Relaxed structures: β-Al0.5In0.25Ga1.25O3/β-AlIn0.5Ga0.5O3 on β-Ga2O3(−201)

Each layer is strained to the substrate's lattice, and an alloy is one ordered cell. In a superlattice, the layers' middles were held while the interfaces relaxed.

A superlattice of the two layers (Al18Ga21In9O72), relaxed in r2SCAN:
120
Lattice="14.7367 0 0 0 3.039 0 5.9003 0 28.4329" pbc="T T T"
Al 2.15 1.52 -0.002
O 13.143 0 0.878
O 10.935 1.52 0.979
O 3.073 0 1.055
O 5.626 1.52 1.229
O 8.144 0 1.312
O 0.822 1.52 1.258
Ga 14.719 0 1.823
Ga 7.292 1.52 1.889
Ga 11.012 1.52 2.826
Ga 3.38 0 2.908
O 10.113 0 3.343
O 2.537 1.52 3.515
O 14.957 0 3.692
O 7.311 1.52 3.72
O 12.608 1.52 3.68
O 5.004 0 3.792
In 8.474 0 4.719
Ga 13.254 0 4.708
Al 1.142 1.52 4.697
Al 5.641 1.52 4.746
O 1.767 0 5.69
O 14.231 1.52 5.679
O 6.564 0 5.774
O 9.196 1.52 5.928
O 11.764 0 5.974
O 4.259 1.52 5.954
Ga 3.412 0 6.536
Ga 10.89 1.52 6.542
Ga 14.438 1.52 7.525
Ga 6.837 0 7.634
O 13.583 0 8.104
O 5.987 1.52 8.225
O 3.674 0 8.405
O 10.789 1.52 8.395
O 16.047 1.52 8.387
O 8.457 0 8.514
Ga 1.957 0 9.409
In 11.931 0 9.45
Al 4.606 1.52 9.43
Al 9.101 1.52 9.446
O 5.233 0 10.415
O 2.948 1.52 10.405
O 10.027 0 10.495
O 15.214 0 10.703
O 7.714 1.52 10.67
O 12.655 1.52 10.661
Ga 6.88 0 11.277
Ga 14.346 1.52 11.294
Ga 3.137 1.52 12.257
Ga 10.309 0 12.366
O 17.02 0 12.84
O 9.448 1.52 12.926
O 7.137 0 13.145
O 4.751 1.52 13.115
O 14.24 1.52 13.15
O 11.913 0 13.29
Ga 5.416 0 14.121
In 15.373 0 14.195
Al 8.106 1.52 14.181
Al 12.55 1.52 14.235
O 8.789 0 15.118
O 6.402 1.52 15.121
O 13.485 0 15.302
O 3.935 0 15.441
O 11.129 1.52 15.431
O 16.102 1.52 15.401
Al 10.378 0 15.962
Ga 17.792 1.52 16.027
Ga 6.46 1.52 16.963
Al 13.76 0 17.108
O 5.649 0 17.607
O 8.135 1.52 17.635
O 13.012 1.52 17.614
O 10.704 0 17.761
O 17.634 1.52 17.885
O 15.291 0 18.025
Al 11.645 1.52 18.847
In 8.826 0 18.856
In 3.999 0 18.956
Al 15.936 1.52 18.965
O 12.284 0 19.805
O 9.969 1.52 19.897
O 16.869 0 20.063
O 4.679 1.52 20.184
O 14.561 1.52 20.207
O 7.2 0 20.259
Al 13.82 0 20.724
Ga 6.344 1.52 20.85
Ga 9.918 1.52 21.737
Al 17.179 0 21.863
O 9.062 0 22.327
O 11.583 1.52 22.403
O 16.438 1.52 22.379
O 14.13 0 22.524
O 6.294 1.52 22.689
O 18.715 0 22.782
In 12.264 0 23.631
Al 15.063 1.52 23.592
In 7.421 0 23.701
Al 19.354 1.52 23.74
O 15.699 0 24.557
O 13.398 1.52 24.649
O 5.549 0 24.815
O 8.097 1.52 24.928
O 10.627 0 25.002
O 17.981 1.52 24.964
Al 17.232 0 25.464
Ga 9.767 1.52 25.572
Ga 13.372 1.52 26.484
Al 5.855 0 26.603
O 12.508 0 27.063
O 19.857 1.52 27.141
O 15.031 1.52 27.162
O 17.548 0 27.264
O 9.726 1.52 27.406
O 7.403 0 27.486
Al 18.451 1.52 28.315
In 10.861 0 28.427
In 15.691 0 28.406
